Relaxed point defects in Cd2ZnBeTe4 (I-4)

Each is one defect in a periodic cell, named by the atoms that it adds and removes. Nearby atoms may have rearranged, and its site needn't be the most stable one. Unless it was free, the lattice is the bulk crystal's, which may come from another functional.

Be in place of one Te atom (Be7Cd12Te23Zn6, charge -4), loosely relaxed in r2SCAN:
48
Lattice="3.1292 -9.3877 -6.1079 3.1292 9.3877 -6.1079 9.3877 -3.1292 6.1079" pbc="T T T"
Cd 6.302 -3.083 -9.19
Cd 6.213 3.12 -9.032
Te 4.618 -4.912 -7.712
Te 7.925 -1.312 -7.711
Te 4.623 1.225 -7.693
Cd 3.224 3.139 -6.175
Zn 6.245 -6.307 -6.08
Cd 9.431 -3.08 -6.104
Zn 12.469 -0.034 -6.146
Cd 3.147 -3.118 -6.023
Zn 6.757 0.42 -5.83
Cd 8.888 2.659 -5.665
Te 4.992 -1.615 -4.589
Te 4.905 -7.92 -4.46
Te 7.575 -4.603 -4.523
Te 13.841 -4.608 -4.539
Te 11.167 -1.6 -4.473
Te 4.938 4.651 -4.495
Be 7.302 1.747 -4.233
Cd 8.99 0.3 -3.568
Be 6.325 -9.444 -3.051
Cd 9.36 -6.285 -3.06
Be 12.498 -3.087 -3.096
Cd 3.24 -0.003 -3.105
Be 6.312 3.116 -3.092
Be 6.183 -3.119 -3.039
Be 12.505 3.129 -3.039
Te 11.054 -10.741 -1.631
Te 7.722 -8.033 -1.59
Te 4.842 -4.529 -1.571
Te 11.04 -4.49 -1.615
Te 7.799 -1.854 -1.64
Te 1.536 -1.785 -1.622
Te 11.054 1.742 -1.637
Te 4.771 1.842 -1.568
Te 7.735 4.48 -1.572
Cd 6.331 -0.03 -0.123
Zn 9.458 3.106 -0.083
Zn 3.184 -3.186 -0.047
Zn 9.345 -3.175 0.023
Cd 0.036 -0.012 -0.012
Te 8.06 -4.876 1.528
Te 4.527 -1.499 1.548
Te 10.706 -7.788 1.594
Te 10.767 -1.486 1.566
Te 8.087 1.484 1.556
Cd 6.309 -3.233 2.991
Be 9.427 -0.006 3.02

Be in place of one Te atom (Be7Cd12Te23Zn6, charge -3, atomic moments summing to 0.5 μB), loosely relaxed in r2SCAN:
48
Lattice="3.1292 -9.3877 -6.1079 3.1292 9.3877 -6.1079 9.3877 -3.1292 6.1079" pbc="T T T"
Cd 6.29 -3.105 -9.179
Cd 6.23 3.103 -9.098
Te 4.651 -4.943 -7.731
Te 7.92 -1.323 -7.733
Te 4.624 1.227 -7.719
Zn 6.346 -6.343 -6.182
Cd 3.214 3.095 -6.165
Cd 9.394 -3.085 -6.09
Zn 12.42 0.015 -6.137
Cd 3.177 -3.158 -6.048
Zn 6.668 0.361 -5.943
Cd 8.507 3.023 -5.323
Te 5.021 -1.687 -4.569
Te 4.953 4.685 -4.559
Te 4.957 -7.902 -4.518
Te 7.611 -4.67 -4.525
Te 13.853 -4.617 -4.542
Te 11.161 -1.617 -4.474
Be 7.244 1.45 -4.17
Cd 9.089 0.257 -3.418
Be 6.542 3.263 -3.293
Be 12.493 -3.123 -3.092
Cd 3.273 -0.001 -3.136
Be 6.328 -9.404 -3.04
Cd 9.321 -6.355 -2.968
Be 6.233 -3.187 -3.032
Be 12.496 3.133 -3.04
Te 1.518 -1.734 -1.661
Te 4.926 1.851 -1.728
Te 11.049 -10.681 -1.604
Te 11.054 -4.531 -1.602
Te 7.807 -1.898 -1.628
Te 11.074 1.746 -1.601
Te 7.788 4.535 -1.582
Te 7.587 -7.987 -1.468
Te 4.806 -4.544 -1.548
Zn 3.161 -3.094 -0.084
Cd 6.346 -0.026 -0.14
Zn 9.444 3.1 -0.063
Zn 9.343 -3.233 0.014
Cd 0.026 0.016 -0.012
Te 7.993 -4.901 1.54
Te 4.532 -1.457 1.543
Te 10.709 -7.771 1.597
Te 10.747 -1.52 1.557
Te 8.063 1.489 1.572
Cd 6.348 -3.134 3.006
Be 9.427 -0.007 3.008

Be in place of one Te atom (Be7Cd12Te23Zn6, charge +3, atomic moments summing to 0.4 μB), loosely relaxed in r2SCAN:
48
Lattice="3.1292 -9.3877 -6.1079 3.1292 9.3877 -6.1079 9.3877 -3.1292 6.1079" pbc="T T T"
Cd 6.183 -3.109 -9.043
Te 4.68 -5.01 -7.675
Te 8.057 -1.479 -7.72
Te 4.807 1.48 -7.557
Zn 6.142 -0.415 -6.388
Be 6.551 3.181 -6.312
Cd 3.212 -3.155 -6.106
Zn 6.327 -6.291 -6.049
Cd 9.482 -3.217 -5.971
Cd 9.186 2.9 -6.012
Te 5.177 4.391 -4.635
Te 4.974 -7.952 -4.521
Te 7.658 -4.678 -4.452
Te 13.907 -4.62 -4.505
Te 11.299 -1.657 -4.507
Te 4.977 -1.629 -4.45
Cd 3.181 -6.219 -3.292
Be 6.305 -9.392 -3.062
Be 12.551 -3.186 -3.087
Be 6.383 -3.136 -3.135
Be 12.503 3.09 -3.081
Cd 3.11 0.005 -3.019
Cd 9.443 -6.269 -2.909
Cd 9.708 -0.322 -2.666
Be 6.041 3.418 -2.631
Te 11.037 -10.735 -1.583
Te 4.72 -4.474 -1.574
Te 1.448 -1.809 -1.614
Te 7.711 -8.073 -1.543
Te 11.131 -4.432 -1.537
Te 7.701 -1.847 -1.533
Te 4.816 1.738 -1.549
Te 11.063 1.802 -1.525
Te 7.839 4.449 -1.547
Zn 9.428 -9.373 -0.041
Zn 9.333 -3.263 0.024
Zn 3.141 -2.953 -0.017
Cd 0.02 0.012 -0.011
Cd 6.325 0.012 0.101
Zn 9.377 3.066 0.095
Cd 12.375 -0.046 0.16
Te 10.722 -7.713 1.546
Te 7.948 -4.919 1.565
Te 10.633 -1.588 1.646
Te 4.499 -1.482 1.624
Te 8.075 1.48 1.691
Cd 6.319 -3.137 3.033
Be 9.386 -0.04 3.088

Te in place of one Cd atom (Be16Cd31Te65Zn16, charge +2), relaxed in r2SCAN:
128
Lattice="0 -12.5169 -12.2158 -12.5169 0 -12.2158 12.5169 0 -12.2158" pbc="T T T"
Te -0.001 -9.388 -33.559
Te -1.788 -11.321 -32.06
Cd 3.187 -9.44 -30.485
Te -4.941 -10.878 -28.929
Te 1.324 -10.863 -28.94
Te -1.323 -7.917 -28.942
Be -6.26 -9.377 -27.47
Be 0.001 -9.389 -27.458
Be 6.262 -9.397 -27.462
Cd 3.125 -6.26 -27.477
Be -0.009 -3.132 -27.468
Te -7.741 -10.74 -26.023
Te -1.486 -10.724 -26.024
Te 4.761 -10.716 -26.024
Te -4.761 -8.059 -26.031
Te 1.492 -8.062 -26.02
Te -1.484 -4.475 -26.026
Zn 9.333 -9.463 -24.475
Cd 0.008 -12.513 -24.435
Zn -3.117 -9.381 -24.436
Zn 3.127 -9.392 -24.416
Cd -0.002 -6.27 -24.436
Cd 6.24 -6.26 -24.43
Zn -3.139 -3.167 -24.445
Zn 3.119 -3.147 -24.422
Te -10.647 -11.119 -22.897
Te 8.024 -11.051 -22.85
Te -4.441 -11.039 -22.84
Te 1.803 -11.043 -22.832
Te -8.02 -7.726 -22.848
Te -1.803 -7.736 -22.834
Te 4.45 -7.731 -22.834
Te -4.452 -4.791 -22.828
Te 1.802 -4.79 -22.839
Te -1.81 -1.514 -22.846
Be -3.122 -12.513 -21.364
Be 3.126 -12.512 -21.362
Cd -6.225 -9.385 -21.396
Cd 0 -9.388 -21.395
Cd 6.233 -9.391 -21.394
Be -3.125 -6.268 -21.361
Be 3.122 -6.26 -21.363
Cd 0.001 -3.157 -21.394
Cd 6.26 -3.125 -21.355
Be 9.353 -6.217 -21.265
Be 3.167 -0.044 -21.266
Te -7.869 -11.182 -19.907
Te -1.637 -11.187 -19.916
Te 4.615 -11.185 -19.911
Te -4.612 -7.594 -19.904
Te 1.641 -7.591 -19.917
Te 7.87 -7.591 -19.905
Te -7.899 -4.925 -19.909
Te -1.636 -4.936 -19.914
Te 4.612 -4.919 -19.92
Te 1.638 -1.362 -19.9
Te -4.612 -1.337 -19.911
Te -10.725 -7.459 -19.842
Zn -0.002 -12.514 -18.32
Zn 6.252 -12.512 -18.327
Cd -3.121 -9.397 -18.331
Cd 3.128 -9.381 -18.337
Cd 9.33 -9.34 -18.275
Zn -6.249 -6.265 -18.317
Zn 0.009 -6.262 -18.321
Zn 6.238 -6.237 -18.301
Zn 12.473 -6.209 -18.271
Cd -3.124 -3.151 -18.344
Cd 3.142 -3.14 -18.3
Cd 9.376 -3.112 -18.301
Zn 0.046 -0.054 -18.269
Zn 6.274 -0.003 -18.292
Te -4.926 -10.858 -16.72
Te 1.328 -10.861 -16.733
Te -7.575 -7.901 -16.707
Te -1.322 -7.913 -16.732
Te 4.931 -7.916 -16.732
Te -11.173 -4.596 -16.72
Te -4.934 -4.6 -16.733
Te 1.323 -4.606 -16.723
Te 7.582 -4.604 -16.722
Te -7.575 -1.657 -16.736
Te -1.344 -1.667 -16.722
Te 4.936 -1.65 -16.721
Be 0.002 -9.388 -15.273
Cd -3.126 -6.259 -15.318
Cd 9.382 -6.255 -15.285
Cd 3.149 -6.244 -15.303
Be -6.257 -3.129 -15.254
Be 0.011 -3.128 -15.253
Be 6.26 -3.127 -15.252
Cd -3.128 -0.002 -15.267
Cd 3.135 -0.006 -15.28
Cd 9.376 -0.017 -15.293
Te -1.489 -10.725 -13.823
Te 1.496 -8.052 -13.826
Te -4.767 -8.038 -13.803
Te -7.745 -4.457 -13.799
Te -1.503 -4.457 -13.814
Te 4.771 -4.457 -13.808
Te -11.011 -1.801 -13.818
Te -4.767 -1.806 -13.798
Te 1.488 -1.792 -13.807
Te 7.753 -1.806 -13.805
Zn 3.194 -9.311 -12.266
Cd 0.079 -6.193 -12.29
Cd 12.442 -0.07 -12.287
Cd 6.287 -6.242 -12.249
Zn -3.125 -3.126 -12.196
Zn 3.144 -3.11 -12.226
Cd -6.235 0 -12.213
Cd 6.234 -0.021 -12.25
Te -1.867 -7.651 -10.685
Te -4.44 -4.808 -10.616
Te 1.808 -4.75 -10.627
Te -8.083 -1.455 -10.624
Te -1.801 -1.473 -10.622
Te 4.452 -1.471 -10.614
Be 3.202 -6.196 -9.238
Cd 0.003 -3.102 -9.175
Cd 6.259 -3.129 -9.196
Be 9.319 -0.063 -9.241
Te -1.637 -4.897 -7.683
Te -4.615 -1.329 -7.7
Te 1.641 -1.327 -7.694
Cd 3.129 -3.114 -6.121
Te -1.319 -1.651 -4.507
Cd 3.133 0.001 -3.104

One interstitial Zn atom (Be16Cd32Te64Zn17, charge +2), relaxed in r2SCAN:
129
Lattice="0 -12.5169 -12.2158 -12.5169 0 -12.2158 12.5169 0 -12.2158" pbc="T T T"
Te -1.643 -11.181 -32.134
Zn -0.001 -12.495 -30.536
Zn -0.014 -6.269 -30.529
Te -4.915 -10.856 -28.919
Te 1.325 -10.859 -28.945
Te -1.328 -7.926 -28.941
Cd 3.13 -12.51 -27.502
Be -6.264 -9.381 -27.454
Be -0.002 -9.393 -27.467
Be 6.262 -9.384 -27.466
Be -0.001 -3.135 -27.486
Te -7.745 -10.715 -26.003
Te -1.484 -10.718 -26.005
Te 4.764 -10.708 -26.021
Te -4.747 -8.056 -26.013
Te 1.496 -8.069 -26.023
Te -1.472 -4.491 -26.042
Cd -0.005 -12.511 -24.41
Cd 6.257 -12.492 -24.449
Zn -9.385 -9.385 -24.41
Zn -3.128 -9.413 -24.406
Zn 3.13 -9.388 -24.411
Cd 0.002 -6.289 -24.449
Cd 6.268 -6.266 -24.413
Te -4.479 -4.781 -22.858
Te 1.834 -4.823 -22.867
Te -1.765 -1.461 -22.873
Te -4.452 -11.05 -22.824
Te -10.702 -11.024 -22.796
Te 1.8 -11.029 -22.818
Te 8.054 -11.029 -22.84
Te -8.065 -7.745 -22.799
Te -1.794 -7.745 -22.833
Te 4.462 -7.744 -22.821
Be -9.36 -12.515 -21.354
Be 9.387 -12.453 -21.378
Cd -6.244 -9.406 -21.387
Cd -0.013 -9.404 -21.379
Cd 6.274 -9.37 -21.382
Be -9.409 -6.259 -21.351
Be -3.126 -6.315 -21.372
Be 3.152 -6.262 -21.352
Be 9.389 -6.251 -21.353
Cd 0.178 -3.117 -21.419
Be 3.11 -12.511 -21.35
Zn -3.11 -3.109 -21.25
Te -7.886 -11.181 -19.905
Te -1.639 -11.191 -19.905
Te 4.621 -11.176 -19.916
Te -10.885 -7.594 -19.905
Te -4.61 -7.595 -19.913
Te 1.64 -7.594 -19.918
Te 7.901 -7.584 -19.906
Te -7.921 -4.948 -19.877
Te -1.614 -4.907 -19.917
Te 4.628 -4.926 -19.917
Te -4.639 -1.342 -19.915
Te 1.668 -1.312 -19.885
Zn -6.242 -12.509 -18.314
Cd -9.386 -9.388 -18.331
Cd -3.124 -9.397 -18.333
Cd 3.131 -9.384 -18.31
Cd 9.387 -9.38 -18.336
Zn -6.248 -6.283 -18.313
Zn 6.26 -6.255 -18.316
Cd 3.175 -3.126 -18.329
Zn 6.1 -12.428 -18.158
Zn 0.164 -6.338 -18.162
Cd -3.128 -3.129 -18.141
Te -4.928 -10.85 -16.725
Te 1.322 -10.864 -16.722
Te -7.581 -7.918 -16.728
Te -1.339 -7.912 -16.708
Te 4.941 -7.907 -16.72
Te -11.2 -4.623 -16.721
Te -4.948 -4.635 -16.694
Te 1.365 -4.562 -16.688
Te 7.581 -4.597 -16.73
Te -7.617 -1.693 -16.69
Te -1.308 -1.62 -16.697
Te 4.944 -1.637 -16.722
Cd 3.129 -12.5 -15.272
Cd -9.385 -6.266 -15.284
Cd 3.139 -6.268 -15.267
Cd 9.382 -6.26 -15.319
Be 6.263 -3.123 -15.268
Be 0.01 -9.386 -15.244
Cd -3.117 -6.256 -15.237
Be -6.254 -3.139 -15.219
Be 0 -3.115 -15.22
Cd -3.137 0 -15.238
Te -1.505 -10.714 -13.803
Te -4.771 -8.058 -13.792
Te 1.492 -8.056 -13.789
Te -7.738 -4.48 -13.792
Te -1.483 -4.449 -13.788
Te 4.749 -4.423 -13.807
Te -10.996 -1.835 -13.817
Te -4.77 -1.807 -13.788
Te 1.484 -1.777 -13.793
Te 7.737 -1.77 -13.823
Cd 0.181 -12.402 -12.364
Cd 6.106 -6.356 -12.342
Zn 9.396 -3.129 -12.333
Zn -3.124 -9.361 -12.194
Cd 0.003 -6.256 -12.211
Zn -9.344 -3.132 -12.194
Zn -3.128 -3.129 -12.187
Zn 3.087 -3.128 -12.193
Cd -6.256 -0.001 -12.211
Te -1.804 -7.723 -10.611
Te -4.453 -4.784 -10.608
Te 1.796 -4.781 -10.601
Te -8.05 -1.477 -10.603
Te -1.803 -1.475 -10.606
Te 4.426 -1.437 -10.646
Cd -0.011 -9.366 -9.173
Cd -6.24 -3.128 -9.17
Cd -0.014 -3.131 -9.169
Cd 6.087 -3.136 -9.188
Be -3.128 -0.007 -9.136
Te -1.637 -4.929 -7.691
Te -4.617 -1.33 -7.69
Te 1.633 -1.331 -7.7
Cd -3.127 -3.13 -6.122
Cd 3.086 -3.132 -6.11
Zn 0.002 -0.003 -6.1
Te -1.32 -1.661 -4.515
Cd -3.12 0.001 -3.102

One interstitial Be atom (Be17Cd32Te64Zn16, charge +2), relaxed in r2SCAN:
129
Lattice="0 -12.5169 -12.2158 -12.5169 0 -12.2158 12.5169 0 -12.2158" pbc="T T T"
Te -1.621 -11.187 -32.152
Cd 3.106 -9.399 -30.545
Te -4.912 -10.865 -28.961
Te -1.308 -7.925 -28.97
Te 1.321 -10.874 -28.944
Be 0.001 -9.392 -27.477
Be 6.251 -9.393 -27.455
Cd 3.127 -6.264 -27.468
Te -7.697 -10.767 -26.059
Te -4.727 -8.088 -26.064
Te -1.482 -10.73 -26.03
Te 4.752 -10.719 -26.029
Te 1.482 -8.065 -26.02
Te -1.486 -4.499 -26.039
Cd 6.26 -12.479 -24.443
Zn -3.106 -9.402 -24.431
Zn 3.127 -9.387 -24.417
Cd 0.011 -6.274 -24.425
Cd 6.26 -6.269 -24.429
Zn 3.132 -3.141 -24.435
Te -4.421 -11.095 -22.87
Te -10.707 -11.043 -22.834
Te 1.79 -11.04 -22.842
Te 8.066 -11.04 -22.838
Te -7.932 -7.703 -22.769
Te -1.811 -7.742 -22.832
Te 4.457 -7.742 -22.837
Te -4.573 -4.841 -22.768
Te 1.809 -4.793 -22.843
Te -1.801 -1.495 -22.832
Be -6.231 -6.281 -21.461
Be 3.122 -12.498 -21.372
Be 9.396 -12.501 -21.377
Cd -6.248 -9.609 -21.387
Cd 0.01 -9.38 -21.4
Cd 6.264 -9.383 -21.402
Be 3.135 -6.267 -21.371
Be 9.384 -6.268 -21.373
Cd 0.014 -3.155 -21.402
Be 3.126 -0.034 -21.374
Be -3.087 -6.274 -21.35
Te -7.811 -4.953 -19.962
Te -7.931 -11.235 -19.882
Te -1.617 -11.212 -19.946
Te 4.62 -11.184 -19.934
Te -10.869 -7.606 -19.929
Te -4.686 -7.597 -19.944
Te 1.648 -7.6 -19.923
Te 7.899 -7.597 -19.925
Te -1.639 -4.935 -19.918
Te 4.618 -4.937 -19.924
Te -4.578 -1.306 -19.889
Te 1.623 -1.346 -19.93
Cd 9.399 -9.392 -18.361
Cd 3.118 -3.146 -18.355
Zn 6.26 -12.482 -18.334
Cd 3.134 -9.397 -18.345
Zn 0.013 -6.276 -18.339
Zn 6.256 -6.268 -18.335
Cd -3.102 -3.135 -18.326
Zn 6.265 -0.052 -18.322
Zn 0.001 -0.004 -18.326
Cd -3.045 -9.548 -18.223
Zn -6.256 -6.276 -18.184
Te -4.963 -10.894 -16.715
Te 1.335 -10.875 -16.738
Te -7.617 -7.938 -16.705
Te -1.327 -7.913 -16.731
Te 4.94 -7.928 -16.744
Te -11.174 -4.63 -16.739
Te -4.896 -4.604 -16.71
Te 1.314 -4.613 -16.748
Te 7.58 -4.611 -16.745
Te -7.543 -1.653 -16.736
Te -1.316 -1.656 -16.729
Te 4.915 -1.673 -16.741
Be 0.006 -9.413 -15.262
Be 6.275 -9.397 -15.293
Cd -3.122 -6.277 -15.254
Cd 3.124 -6.275 -15.343
Cd 9.397 -6.267 -15.348
Be -12.51 -3.134 -15.27
Be 0.001 -3.141 -15.262
Be 6.248 -3.143 -15.292
Cd -3.125 -0.009 -15.292
Cd 3.125 -0.01 -15.292
Be -6.25 -3.148 -15.244
Te -1.486 -10.731 -13.81
Te -4.777 -8.067 -13.806
Te 1.498 -8.048 -13.817
Te -7.739 -4.471 -13.804
Te -1.477 -4.474 -13.806
Te 4.733 -4.452 -13.849
Te -11.024 -1.812 -13.816
Te -4.752 -1.819 -13.819
Te 1.484 -1.806 -13.813
Te 7.708 -1.781 -13.835
Zn 3.076 -9.541 -12.352
Cd 6.262 -6.269 -12.431
Zn 9.466 -3.002 -12.352
Zn -3.131 -9.394 -12.224
Cd -0.005 -6.267 -12.214
Zn -3.12 -3.149 -12.21
Zn 3.113 -3.136 -12.22
Cd -6.253 -0.06 -12.225
Cd 0.001 -0.009 -12.229
Te 4.426 -1.446 -10.658
Te -1.809 -7.743 -10.632
Te -4.452 -4.793 -10.626
Te 1.817 -4.798 -10.626
Te -8.061 -1.496 -10.62
Te -1.786 -1.5 -10.627
Cd -0.011 -9.382 -9.197
Cd -6.257 -3.155 -9.186
Cd -0.007 -3.166 -9.193
Cd 6.258 -2.932 -9.182
Be -3.117 -0.045 -9.154
Be 3.094 -6.266 -9.147
Te -1.638 -4.943 -7.709
Te -4.616 -1.355 -7.712
Te 1.635 -1.346 -7.736
Zn 0.006 -6.27 -6.126
Cd -3.127 -3.149 -6.133
Zn 0.016 -0.022 -6.098
Cd 3.076 -3.03 -6.041
Te -1.326 -1.672 -4.526
Cd -3.114 -0.01 -3.083
Cd 3.128 -0.025 -3.09
Cd 0.008 -0.013 -0.018

One interstitial Cd atom (Be16Cd33Te64Zn16, charge +2), relaxed in r2SCAN:
129
Lattice="0 -12.5169 -12.2158 -12.5169 0 -12.2158 12.5169 0 -12.2158" pbc="T T T"
Te -1.634 -11.192 -32.145
Zn -0.001 -12.515 -30.537
Te -4.928 -10.868 -28.968
Te -1.304 -7.947 -28.989
Te 1.326 -10.867 -28.946
Be 0.007 -9.399 -27.477
Te 1.515 -8.07 -26.053
Te -7.766 -10.722 -26.041
Te -1.484 -10.734 -26.041
Te 4.779 -10.727 -26.047
Te -4.812 -8.093 -26.018
Te -1.449 -4.434 -26.025
Cd -3.146 -6.248 -24.671
Cd 6.277 -12.491 -24.451
Zn -3.119 -9.519 -24.396
Zn 3.169 -9.385 -24.448
Cd 0.164 -6.269 -24.415
Te 1.825 -11.063 -22.891
Te -10.718 -11.052 -22.847
Te -4.492 -11.071 -22.816
Te 8.068 -11.035 -22.843
Te -8.092 -7.779 -22.805
Te -1.742 -7.788 -22.751
Te 4.458 -7.729 -22.847
Te 1.829 -4.743 -22.805
Te -1.769 -1.453 -22.815
Te -4.528 -4.716 -22.736
Be 9.383 -12.503 -21.373
Cd -6.267 -9.404 -21.362
Cd 6.258 -9.389 -21.414
Be 3.152 -6.258 -21.37
Cd 0.006 -3.117 -21.359
Be 3.128 -0.001 -21.371
Cd 0.172 -9.53 -21.256
Be -3.13 -6.255 -21.28
Te -7.907 -11.196 -19.908
Te -1.655 -11.186 -19.912
Te 4.619 -11.186 -19.941
Te -10.881 -7.608 -19.929
Te -4.622 -7.607 -19.902
Te 1.652 -7.569 -19.906
Te 7.893 -7.59 -19.935
Te -7.91 -4.952 -19.905
Te -1.633 -4.916 -19.894
Te 4.621 -4.912 -19.928
Te -4.606 -1.33 -19.906
Te 1.647 -1.323 -19.907
Cd 3.127 -9.405 -18.354
Cd 9.376 -9.4 -18.379
Zn 6.249 -6.263 -18.36
Zn 0.011 -12.513 -18.335
Zn 6.243 -12.512 -18.335
Cd -9.392 -9.392 -18.335
Cd -3.127 -9.387 -18.307
Zn -6.246 -6.268 -18.304
Zn -0.004 -6.261 -18.294
Cd -3.134 -3.133 -18.306
Cd 3.132 -3.128 -18.333
Zn 6.258 -0.005 -18.321
Te 4.902 -7.891 -16.764
Te -11.17 -4.628 -16.766
Te 7.559 -4.576 -16.771
Te -4.933 -10.872 -16.735
Te 1.324 -10.862 -16.742
Te -7.584 -7.922 -16.742
Te -1.327 -7.911 -16.723
Te -4.936 -4.609 -16.725
Te 1.321 -4.594 -16.736
Te -7.582 -1.655 -16.743
Te 4.932 -1.653 -16.729
Te -1.329 -1.645 -16.733
Cd 9.384 -6.266 -15.543
Be 6.13 -9.47 -15.394
Cd -3.119 -12.503 -15.297
Be -6.252 -9.387 -15.269
Be 0 -9.388 -15.265
Cd -9.355 -6.254 -15.3
Cd -3.131 -6.257 -15.279
Cd 3.096 -6.262 -15.298
Be -6.262 -3.13 -15.264
Be -0.011 -3.127 -15.262
Be 6.252 -3.121 -15.259
Cd -3.144 -0.019 -15.293
Cd 3.126 -0.005 -15.292
Te -1.485 -10.72 -13.82
Te -4.772 -8.061 -13.818
Te 1.478 -8.052 -13.815
Te -7.745 -4.46 -13.811
Te -1.494 -4.455 -13.814
Te 4.748 -4.453 -13.832
Te -11.017 -1.794 -13.829
Te -4.771 -1.806 -13.815
Te 1.485 -1.8 -13.822
Te 7.745 -1.788 -13.823
Cd -6.27 -0.014 -12.254
Cd 0.01 -12.507 -12.25
Zn -3.128 -9.386 -12.229
Zn 3.096 -9.394 -12.23
Cd -6.248 -6.261 -12.236
Cd -0.017 -6.255 -12.234
Cd 6.093 -6.251 -12.188
Zn -9.371 -3.119 -12.225
Zn -3.13 -3.136 -12.209
Zn 3.1 -3.144 -12.218
Zn 9.385 -3.01 -12.184
Cd -0.015 -0.03 -12.235
Te 4.43 -1.448 -10.675
Te -1.808 -7.737 -10.634
Te -4.459 -4.785 -10.629
Te 1.797 -4.792 -10.628
Te -8.061 -1.465 -10.632
Te -1.809 -1.48 -10.622
Cd -0.008 -9.394 -9.206
Be -3.132 -6.262 -9.168
Be 3.105 -6.262 -9.154
Cd -6.258 -3.125 -9.205
Cd 0.002 -3.131 -9.196
Be -3.129 -0.018 -9.153
Be 3.125 0.001 -9.168
Cd 6.07 -2.975 -9.029
Te -1.64 -4.931 -7.724
Te -4.629 -1.331 -7.712
Te 1.637 -1.331 -7.721
Zn 0.002 -6.261 -6.151
Cd -3.121 -3.123 -6.164
Cd 3.13 -3.116 -6.134
Te -1.334 -1.649 -4.542
Be 0.119 -3.047 -3.18
Cd 3.13 -0.002 -3.114

Te in place of one Zn atom (Be16Cd32Te65Zn15, charge +2), relaxed in r2SCAN:
128
Lattice="0 -12.5169 -12.2158 -12.5169 0 -12.2158 12.5169 0 -12.2158" pbc="T T T"
Te -1.782 -10.995 -32.348
Te -4.959 -10.859 -28.947
Te -1.322 -7.895 -28.935
Te 1.53 -10.704 -28.737
Be 6.271 -9.389 -27.471
Be -0.002 -3.126 -27.476
Cd -3.237 -12.426 -27.371
Be -0.058 -9.323 -27.4
Te -7.754 -10.715 -26.033
Te -1.49 -10.706 -25.98
Te 4.791 -10.703 -25.993
Te -4.774 -8.056 -26.021
Te 1.502 -8.039 -26.01
Te -1.489 -4.464 -26.033
Cd -6.262 -12.485 -24.437
Zn -3.155 -9.369 -24.398
Zn 3.127 -9.387 -24.405
Cd -0.027 -6.263 -24.437
Te -10.699 -11.04 -22.884
Te 8.052 -11.029 -22.851
Te 1.823 -4.803 -22.866
Te -1.816 -1.474 -22.882
Te -4.457 -11.041 -22.823
Te 1.805 -11.039 -22.828
Te -8.063 -7.725 -22.835
Te -1.805 -7.737 -22.821
Te 4.459 -7.728 -22.837
Te -4.455 -4.788 -22.835
Cd -0.104 -3.25 -21.531
Be -3.127 -12.516 -21.354
Be 3.127 -12.515 -21.356
Be -9.313 -12.447 -21.44
Cd -6.249 -9.366 -21.406
Cd -0.005 -9.395 -21.385
Cd 6.241 -9.391 -21.392
Be -3.146 -6.272 -21.363
Be 3.126 -6.271 -21.361
Be -9.37 -6.24 -21.363
Te 1.785 -1.514 -20.125
Te -7.877 -11.183 -19.921
Te -1.642 -11.187 -19.911
Te 4.612 -11.178 -19.911
Te -10.866 -7.562 -19.902
Te -4.623 -7.592 -19.902
Te 1.642 -7.595 -19.917
Te 7.887 -7.584 -19.932
Te -1.647 -4.953 -19.905
Te -7.894 -4.92 -19.903
Te 4.631 -4.935 -19.933
Te -4.639 -1.33 -19.921
Cd -9.292 -9.315 -18.393
Cd -3.224 -3.202 -18.397
Zn -6.227 -12.508 -18.316
Zn 0 -12.515 -18.318
Cd -3.128 -9.393 -18.334
Cd 3.122 -9.389 -18.324
Cd 9.322 -9.305 -18.255
Zn -6.258 -6.257 -18.316
Zn 0.004 -6.293 -18.316
Zn 6.26 -6.26 -18.313
Cd 3.196 -3.218 -18.252
Te -0.003 0 -18.334
Te -4.927 -10.859 -16.722
Te 1.323 -10.86 -16.728
Te -7.572 -7.894 -16.704
Te -1.331 -7.918 -16.728
Te 4.926 -7.907 -16.736
Te -11.187 -4.596 -16.727
Te -4.945 -4.618 -16.704
Te 1.32 -4.623 -16.718
Te 7.591 -4.608 -16.736
Te -7.592 -1.655 -16.725
Te 4.956 -1.655 -16.732
Te -1.533 -1.816 -16.516
Cd 3.123 -12.51 -15.297
Be 0.002 -9.387 -15.262
Be 6.243 -9.369 -15.253
Cd -3.128 -6.275 -15.292
Cd 3.146 -6.26 -15.274
Cd 9.372 -6.253 -15.273
Cd -9.389 -6.238 -15.29
Be -6.273 -3.123 -15.255
Be 6.273 -3.144 -15.255
Be 0.056 -3.194 -15.182
Cd 3.232 -0.091 -15.157
Te -1.49 -10.718 -13.818
Te -4.771 -8.051 -13.806
Te 1.488 -8.047 -13.818
Te -7.744 -4.463 -13.804
Te -1.506 -4.476 -13.793
Te 4.774 -4.458 -13.807
Te -11.024 -1.798 -13.818
Te -4.794 -1.812 -13.772
Te 1.488 -1.81 -13.764
Te 7.755 -1.798 -13.821
Zn -3.127 -9.389 -12.237
Zn 3.145 -9.353 -12.237
Cd -6.256 -6.258 -12.222
Cd 0.027 -6.252 -12.219
Cd 6.258 -6.257 -12.223
Zn 9.369 -3.158 -12.234
Zn -9.388 -3.126 -12.235
Zn -3.127 -3.128 -12.187
Zn 3.157 -3.144 -12.185
Cd 0 -0.001 -12.189
Cd 6.26 -0.028 -12.226
Te -1.822 -7.711 -10.649
Te -4.457 -4.788 -10.618
Te 1.806 -4.776 -10.607
Te -8.051 -1.487 -10.628
Te -1.806 -1.476 -10.609
Te 4.457 -1.471 -10.61
Cd 0.109 -9.264 -9.316
Cd -6.236 -3.125 -9.171
Cd 0.005 -3.12 -9.168
Cd 6.25 -3.145 -9.19
Be 9.315 -0.064 -9.224
Be -3.124 -6.245 -9.142
Te -1.639 -4.922 -7.699
Te -4.609 -1.335 -7.69
Te 1.64 -1.326 -7.695
Zn -0.001 -6.225 -6.097
Cd -3.118 -3.128 -6.106
Cd 3.126 -3.122 -6.119
Zn 6.225 -0.005 -6.103
Te -1.322 -1.653 -4.512
Cd -3.121 -0.003 -3.081
Cd 0.001 0 -0.046
